Relaxed crystal structures

PCl4 (Cm), relaxed in r2SCAN+D4:
{"group": "Cm", "cell": {"a": 14.562, "b": 7.428, "c": 6.495, "beta": 127.62}, "sites": [["P", "2a", 0.043, 0, 0], ["P", "2a", 0.4558, 0, 0.297], ["Cl", "4b", 0.127, 0.2164, -0.0203], ["Cl", "2a", 0.1822, 0, 0.4844], ["Cl", "2a", 0.8916, 0, 0.5649], ["Cl", "2a", 0.3907, 0, 0.4835], ["Cl", "2a", 0.625, 0, 0.516], ["Cl", "4b", 0.9012, 0.2861, 0.0767]]}

PCl4 (P1), relaxed in r2SCAN+D4:
{"group": "P1", "cell": {"a": 6.145, "b": 7.195, "c": 7.373, "alpha": 72.3, "beta": 83.28, "gamma": 70.96}, "sites": [["P", "1a", 0, 0, 0], ["P", "1a", 0.4983, 0.4791, 0.604], ["Cl", "1a", 0.0904, 0.1316, 0.1655], ["Cl", "1a", 0.1129, 0.106, 0.739], ["Cl", "1a", 0.1354, 0.7018, 0.101], ["Cl", "1a", 0.1611, 0.6637, 0.5961], ["Cl", "1a", 0.3369, 0.2743, 0.3763], ["Cl", "1a", 0.6238, 0.5957, 0.7892], ["Cl", "1a", 0.6333, 0.6242, 0.3536], ["Cl", "1a", 0.6635, 0.0614, 0.0063]]}

P2BrCl7 (P21), relaxed in r2SCAN+D4:
{"group": "P2_1", "cell": {"a": 10.505, "b": 10.514, "c": 5.226, "beta": 89.23}, "sites": [["P", "2a", 0.7598, 0, 0.001], ["P", "2a", 0.7413, 0.4875, 0.3284], ["Br", "2a", 0.9349, 0.6839, 0.366], ["Cl", "2a", 0.5915, 0.3373, 0.3501], ["Cl", "2a", 0.8513, 0.3972, 0.0561], ["Cl", "2a", 0.6378, 0.6086, 0.0989], ["Cl", "2a", 0.891, 0.0673, 0.2281], ["Cl", "2a", 0.6174, 0.9377, 0.2154], ["Cl", "2a", 0.8237, 0.8635, 0.7768], ["Cl", "2a", 0.6944, 0.1371, 0.7837]]}

PCl4 (P-421m), relaxed in r2SCAN+D4:
{"group": "P-42_1m", "cell": {"a": 10.366, "c": 5.166}, "sites": [["P", "2a", 0, 0, 0], ["P", "2c", 0, 0.5, 0.3501], ["Cl", "4e", 0.1084, 0.6084, 0.0948], ["Cl", "4e", 0.3342, 0.8342, 0.6343], ["Cl", "8f", 0.0595, 0.1412, 0.7787]]}

P2BrCl7 (P21), relaxed in r2SCAN+D4:
{"group": "P2_1", "cell": {"a": 10.26, "b": 10.304, "c": 5.541, "beta": 87.35}, "sites": [["P", "2a", 0.7746, 0, -0.0237], ["P", "2a", 0.749, 0.4738, 0.3466], ["Br", "2a", 0.8576, 0.8524, 0.7302], ["Cl", "2a", 0.9492, 0.6864, 0.387], ["Cl", "2a", 0.6073, 0.3225, 0.3395], ["Cl", "2a", 0.7757, 0.497, -0.0212], ["Cl", "2a", 0.6191, 0.6206, 0.4328], ["Cl", "2a", 0.8955, 0.0738, 0.2067], ["Cl", "2a", 0.6227, 0.9319, 0.173], ["Cl", "2a", 0.7061, 0.1439, 0.7831]]}

PBrCl3 (P21), relaxed in r2SCAN+D4:
{"group": "P2_1", "cell": {"a": 10.629, "b": 10.593, "c": 5.292, "beta": 89.58}, "sites": [["P", "2a", 0.7745, 0, -0.0228], ["P", "2a", 0.7284, 0.4929, 0.3372], ["Br", "2a", 0.8393, 0.8471, 0.7357], ["Br", "2a", 0.5697, 0.3342, 0.3546], ["Cl", "2a", 0.9224, 0.6747, 0.3803], ["Cl", "2a", 0.834, 0.41, 0.0565], ["Cl", "2a", 0.6263, 0.6211, 0.13], ["Cl", "2a", 0.9052, 0.069, 0.2004], ["Cl", "2a", 0.6325, 0.9482, 0.1982], ["Cl", "2a", 0.7109, 0.1384, 0.7626]]}

P2ICl7 (P21), relaxed in r2SCAN+D4:
{"group": "P2_1", "cell": {"a": 11.004, "b": 10.723, "c": 5.098, "beta": 92.31}, "sites": [["P", "2a", 0.7037, 0, 0.0306], ["P", "2a", 0.7685, 0.5122, 0.3844], ["I", "2a", 0.8898, 0.3883, 0.0759], ["Cl", "2a", 0.9005, 0.6663, 0.4333], ["Cl", "2a", 0.5949, 0.3239, 0.3837], ["Cl", "2a", 0.6518, 0.6073, 0.1291], ["Cl", "2a", 0.8422, 0.0514, 0.2618], ["Cl", "2a", 0.5719, 0.9394, 0.2451], ["Cl", "2a", 0.7612, 0.8623, 0.8137], ["Cl", "2a", 0.6562, 0.1389, 0.7989]]}

P2BrCl7 (P21), relaxed in r2SCAN+D4:
{"group": "P2_1", "cell": {"a": 10.568, "b": 10.536, "c": 5.15, "beta": 89.26}, "sites": [["P", "2a", 0.7198, 0, -0.0048], ["P", "2a", 0.7712, 0.5, 0.3587], ["Br", "2a", 0.8749, 0.3865, 0.0535], ["Cl", "2a", 0.9226, 0.6514, 0.3882], ["Cl", "2a", 0.5896, 0.3259, 0.3677], ["Cl", "2a", 0.6555, 0.6105, 0.1326], ["Cl", "2a", 0.8593, 0.0561, 0.2144], ["Cl", "2a", 0.5818, 0.9392, 0.2201], ["Cl", "2a", 0.7828, 0.86, 0.7775], ["Cl", "2a", 0.6671, 0.1391, 0.7688]]}

P2BrCl7 (P21), relaxed in r2SCAN+rVV10:
{"group": "P2_1", "cell": {"a": 10.501, "b": 10.471, "c": 5.07, "beta": 89.99}, "sites": [["P", "2a", 0.7269, -0.0032, 0.0001], ["P", "2a", 0.7645, 0.5, 0.3467], ["Br", "2a", 0.8723, 0.3838, 0.0479], ["Cl", "2a", 0.9181, 0.656, 0.3716], ["Cl", "2a", 0.5876, 0.3255, 0.3595], ["Cl", "2a", 0.6492, 0.6075, 0.1039], ["Cl", "2a", 0.8672, 0.0557, 0.2244], ["Cl", "2a", 0.589, 0.9348, 0.2263], ["Cl", "2a", 0.7906, 0.8569, 0.779], ["Cl", "2a", 0.6708, 0.1361, 0.7707]]}

P2BrCl7 (P21), relaxed in r2SCAN:
{"group": "P2_1", "cell": {"a": 10.413, "b": 10.112, "c": 5.642, "beta": 88.34}, "sites": [["P", "2a", 0.7039, 0, 0.0122], ["P", "2a", 0.8045, 0.4918, 0.3478], ["Br", "2a", 0.8126, 0.4581, -0.0484], ["Cl", "2a", 0.9663, 0.6323, 0.352], ["Cl", "2a", 0.6059, 0.3153, 0.3793], ["Cl", "2a", 0.6653, 0.6359, 0.3841], ["Cl", "2a", 0.8439, 0.0581, 0.2123], ["Cl", "2a", 0.5563, 0.9523, 0.2167], ["Cl", "2a", 0.7628, 0.841, 0.8406], ["Cl", "2a", 0.663, 0.1357, 0.7781]]}

P2BrCl7 (P21), relaxed in r2SCAN+D4:
{"group": "P2_1", "cell": {"a": 10.186, "b": 9.886, "c": 5.57, "beta": 88.7}, "sites": [["P", "2a", 0.7071, 0, 0.0078], ["P", "2a", 0.8029, 0.4915, 0.3392], ["Br", "2a", 0.8143, 0.4599, -0.0628], ["Cl", "2a", 0.9681, 0.6392, 0.3465], ["Cl", "2a", 0.6043, 0.3171, 0.3593], ["Cl", "2a", 0.6617, 0.6395, 0.3765], ["Cl", "2a", 0.8474, 0.0599, 0.2173], ["Cl", "2a", 0.5534, 0.9547, 0.2072], ["Cl", "2a", 0.7687, 0.8367, 0.8397], ["Cl", "2a", 0.6672, 0.1371, 0.7672]]}

PCl4 (P21), relaxed in r2SCAN+D4:
{"group": "P2_1", "cell": {"a": 10.112, "b": 9.885, "c": 5.496, "beta": 88.65}, "sites": [["P", "2a", 0.715, 0, 0.0094], ["P", "2a", 0.7986, 0.4887, 0.3319], ["Cl", "2a", 0.8068, 0.4674, -0.0441], ["Cl", "2a", 0.9641, 0.6427, 0.3388], ["Cl", "2a", 0.6059, 0.3153, 0.3514], ["Cl", "2a", 0.6557, 0.6359, 0.3792], ["Cl", "2a", 0.8562, 0.0556, 0.2254], ["Cl", "2a", 0.5587, 0.9547, 0.208], ["Cl", "2a", 0.7749, 0.8382, 0.8322], ["Cl", "2a", 0.6759, 0.1403, 0.7714]]}

PCl4 (P21), relaxed in r2SCAN+rVV10:
{"group": "P2_1", "cell": {"a": 10.029, "b": 9.792, "c": 5.456, "beta": 88.69}, "sites": [["P", "2a", 0.7155, 0, 0.0088], ["P", "2a", 0.7987, 0.4881, 0.3258], ["Cl", "2a", 0.8072, 0.4678, -0.0537], ["Cl", "2a", 0.9652, 0.6448, 0.3336], ["Cl", "2a", 0.6045, 0.3151, 0.3428], ["Cl", "2a", 0.6549, 0.6369, 0.3747], ["Cl", "2a", 0.8573, 0.056, 0.228], ["Cl", "2a", 0.5573, 0.9553, 0.2077], ["Cl", "2a", 0.7762, 0.8364, 0.8311], ["Cl", "2a", 0.6765, 0.1412, 0.7679]]}
